Relaxed crystal structures

NaHf4N5 (R-3m), relaxed in r2SCAN+rVV10:
{"group": "R-3m", "cell": {"a": 3.217, "c": 40.401}, "sites": [["Na", "3a", 0, 0, 0], ["Hf", "6c", 0, 0, 0.4007], ["Hf", "6c", 0, 0, 0.1975], ["N", "6c", 0, 0, 0.2903], ["N", "6c", 0, 0, 0.1025], ["N", "3b", 0, 0, 0.5]]}

KHf6N8 (P-3m1), relaxed in r2SCAN+rVV10:
{"group": "P-3m1", "cell": {"a": 6.455, "c": 11.935}, "sites": [["K", "2d", "1/3", "2/3", 0.5043], ["Hf", "1a", 0, 0, 0], ["Hf", "3e", 0.5, 0, 0], ["Hf", "2d", "1/3", "2/3", 0.2302], ["Hf", "6i", 0.834, 0.166, 0.2349], ["N", "2d", "2/3", "1/3", 0.1039], ["N", "6i", 0.1672, 0.8328, 0.1049], ["N", "2c", 0, 0, 0.3047], ["N", "6i", 0.4995, 0.5005, 0.3074]]}

RbHf4N5 (R-3m), relaxed in r2SCAN+rVV10:
{"group": "R-3m", "cell": {"a": 3.236, "c": 43.511}, "sites": [["Rb", "3a", 0, 0, 0], ["Hf", "6c", 0, 0, 0.4081], ["Hf", "6c", 0, 0, 0.1953], ["N", "6c", 0, 0, 0.281], ["N", "6c", 0, 0, 0.1073], ["N", "3b", 0, 0, 0.5]]}

RbHf4N5 (R-3m), relaxed in PBEsol:
{"group": "R-3m", "cell": {"a": 3.225, "c": 43.335}, "sites": [["Rb", "3a", 0, 0, 0], ["Hf", "6c", 0, 0, 0.4081], ["Hf", "6c", 0, 0, 0.1955], ["N", "6c", 0, 0, 0.2812], ["N", "6c", 0, 0, 0.1073], ["N", "3b", 0, 0, 0.5]]}

CsHf4N5 (R-3m), relaxed in r2SCAN+rVV10:
{"group": "R-3m", "cell": {"a": 3.257, "c": 44.53}, "sites": [["Cs", "3a", 0, 0, 0], ["Hf", "6c", 0, 0, 0.4103], ["Hf", "6c", 0, 0, 0.1946], ["N", "6c", 0, 0, 0.2777], ["N", "6c", 0, 0, 0.109], ["N", "3b", 0, 0, 0.5]]}

CsHf4N5 (P63/mmc), relaxed in r2SCAN+rVV10:
{"group": "P6_3/mmc", "cell": {"a": 3.255, "c": 29.971}, "sites": [["Cs", "2a", 0, 0, 0], ["Hf", "4f", "2/3", "1/3", 0.1142], ["Hf", "4f", "1/3", "2/3", 0.2043], ["N", "4f", "1/3", "2/3", 0.0824], ["N", "4e", 0, 0, 0.1625], ["N", "2d", "2/3", "1/3", 0.25]]}

HfN (P63/mmc), relaxed in r2SCAN+rVV10:
{"group": "P6_3/mmc", "cell": {"a": 3.163, "c": 10.656}, "sites": [["Hf", "2a", 0, 0, 0], ["Hf", "2d", "2/3", "1/3", 0.25], ["N", "4f", "1/3", "2/3", 0.1181]]}

CsHf4N5 (P21/m), relaxed in r2SCAN+rVV10:
{"group": "P2_1/m", "cell": {"a": 5.579, "b": 6.44, "c": 20.1, "beta": 94.11}, "sites": [["Cs", "2e", 0.4594, 0.25, 0.37], ["Cs", "2e", 0.0164, 0.75, 0.3725], ["Hf", "2e", 0.6845, 0.25, 0.0638], ["Hf", "2e", 0.6825, 0.75, 0.063], ["Hf", "4f", 0.1837, 0.001, 0.0633], ["Hf", "2e", 0.0508, 0.25, 0.2044], ["Hf", "2e", 0.0543, 0.75, 0.2001], ["Hf", "4f", 0.5525, -0.001, 0.2028], ["N", "2e", -0.001, 0.25, 0], ["N", "2b", 0.5, 0, 0], ["N", "2e", 0.3662, 0.25, 0.1282], ["N", "2e", 0.3659, 0.75, 0.1282], ["N", "4f", 0.8668, 0.0011, 0.1282], ["N", "2e", 0.7276, 0.25, 0.2484], ["N", "2e", 0.7334, 0.75, 0.2461], ["N", "4f", 0.2306, -0.0009, 0.2483]]}

Cs3Hf12N16 (R-3m), relaxed in r2SCAN+rVV10:
{"group": "R-3m", "cell": {"a": 6.464, "c": 37.865}, "sites": [["Cs", "3a", 0, 0, 0], ["Cs", "6c", 0, 0, 0.3287], ["Hf", "3b", 0, 0, 0.5], ["Hf", "9d", 0.5, 0, 0.5], ["Hf", "6c", 0, 0, 0.7619], ["Hf", "18h", 0.4998, 0.5002, 0.7601], ["N", "6c", 0, 0, 0.404], ["N", "18h", 0.4998, 0.5002, 0.4026], ["N", "6c", 0, 0, 0.1334], ["N", "18h", 0.5006, 0.4994, 0.1331]]}

Cs2Hf9N12 (P21/c), relaxed in r2SCAN+rVV10:
{"group": "P2_1/c", "cell": {"a": 12.56, "b": 9.677, "c": 5.601, "beta": 88.61}, "sites": [["Cs", "4e", 0.5024, 0.1288, 0.2321], ["Hf", "2a", 0, 0, 0], ["Hf", "4e", -0.0011, 0.3333, 0.0011], ["Hf", "4e", 0.2205, 0.0007, 0.6541], ["Hf", "4e", 0.2181, 0.333, 0.6543], ["Hf", "4e", 0.2223, 0.6663, 0.655], ["N", "4e", 0.1007, -0.0001, 0.3276], ["N", "4e", 0.1, 0.3334, 0.3274], ["N", "4e", 0.1011, 0.6667, 0.3274], ["N", "4e", 0.292, 0.0007, -0.0165], ["N", "4e", 0.2906, 0.3327, -0.016], ["N", "4e", 0.2945, 0.6668, -0.0165]]}

CsHf15N18 (P-62m), relaxed in r2SCAN+rVV10:
{"group": "P-62m", "cell": {"a": 5.565, "c": 17.97}, "sites": [["Cs", "1b", 0, 0, 0.5], ["Hf", "1a", 0, 0, 0], ["Hf", "2c", "1/3", "2/3", 0], ["Hf", "6i", 0.6668, 0, 0.1459], ["Hf", "6i", 0.3347, 0, 0.3033], ["N", "6i", 0.3333, 0, 0.0777], ["N", "2e", 0, 0, 0.2152], ["N", "4h", "1/3", "2/3", 0.2156], ["N", "6i", 0.6686, 0, 0.3498]]}

CsHf6N8 (P-3m1), relaxed in r2SCAN+rVV10:
{"group": "P-3m1", "cell": {"a": 6.463, "c": 12.592}, "sites": [["Cs", "2d", "1/3", "2/3", 0.5027], ["Hf", "1a", 0, 0, 0], ["Hf", "3e", 0.5, 0, 0], ["Hf", "2d", "1/3", "2/3", 0.2186], ["Hf", "6i", 0.834, 0.166, 0.2224], ["N", "2d", "2/3", "1/3", 0.0984], ["N", "6i", 0.1669, 0.8331, 0.0993], ["N", "2c", 0, 0, 0.2899], ["N", "6i", 0.4997, 0.5003, 0.2904]]}

CsHf8N10 (R-3m), relaxed in r2SCAN+rVV10:
{"group": "R-3m", "cell": {"a": 6.447, "c": 45.564}, "sites": [["Cs", "6c", 0, 0, 0.1674], ["Hf", "6c", 0, 0, 0.3615], ["Hf", "18h", 0.4997, 0.5003, 0.3615], ["Hf", "6c", 0, 0, 0.089], ["Hf", "18h", 0.4994, 0.5006, 0.0899], ["N", "3a", 0, 0, 0], ["N", "9e", 0.5, 0, 0], ["N", "6c", 0, 0, 0.7226], ["N", "18h", 0.4998, 0.5002, 0.7227], ["N", "6c", 0, 0, 0.442], ["N", "18h", 0.5004, 0.4996, 0.4421]]}

CsHf8N10 (R3m), relaxed in r2SCAN+rVV10:
{"group": "R3m", "cell": {"a": 6.423, "c": 45.874}, "sites": [["Cs", "3a", 0, 0, 0.2769], ["Cs", "3a", 0, 0, 0.6102], ["Hf", "3a", 0, 0, 0.687], ["Hf", "9b", 0.4994, 0.5006, 0.6857], ["Hf", "3a", 0, 0, 0.0811], ["Hf", "9b", 0.4995, 0.5005, 0.0811], ["Hf", "3a", 0, 0, 0.8047], ["Hf", "9b", 0.4997, 0.5003, 0.8046], ["Hf", "3a", 0, 0, 0.5323], ["Hf", "9b", 0.4995, 0.5005, 0.5332], ["N", "3a", 0, 0, 0.0001], ["N", "9b", 0.5007, 0.4993, 0.0001], ["N", "3a", 0, 0, 0.386], ["N", "9b", 0.4999, 0.5001, 0.3859], ["N", "3a", 0, 0, 0.4453], ["N", "9b", 0.4997, 0.5003, 0.4452], ["N", "3a", 0, 0, 0.1659], ["N", "9b", 0.4999, 0.5001, 0.166], ["N", "3a", 0, 0, 0.8851], ["N", "9b", 0.5006, 0.4994, 0.8852]]}

CsHf8N10 (P21/m), relaxed in r2SCAN+rVV10:
{"group": "P2_1/m", "cell": {"a": 5.581, "b": 6.444, "c": 15.31, "beta": 96.02}, "sites": [["Cs", "2e", 0.7835, 0.25, 0.4976], ["Hf", "2e", 0.3573, 0.25, 0.0846], ["Hf", "2e", 0.3581, 0.75, 0.084], ["Hf", "4f", 0.8575, 0.0006, 0.0843], ["Hf", "2e", 0.0791, 0.25, 0.2699], ["Hf", "2e", 0.075, 0.75, 0.2664], ["Hf", "4f", 0.5771, -0.0006, 0.2686], ["N", "2e", 0.0004, 0.25, 0], ["N", "2b", 0.5, 0, 0], ["N", "2e", 0.715, 0.25, 0.1678], ["N", "2e", 0.7152, 0.75, 0.1677], ["N", "4f", 0.2145, 0.0006, 0.1678], ["N", "2e", 0.4291, 0.25, 0.326], ["N", "2e", 0.4245, 0.75, 0.3239], ["N", "4f", 0.9271, -0.0005, 0.3258]]}
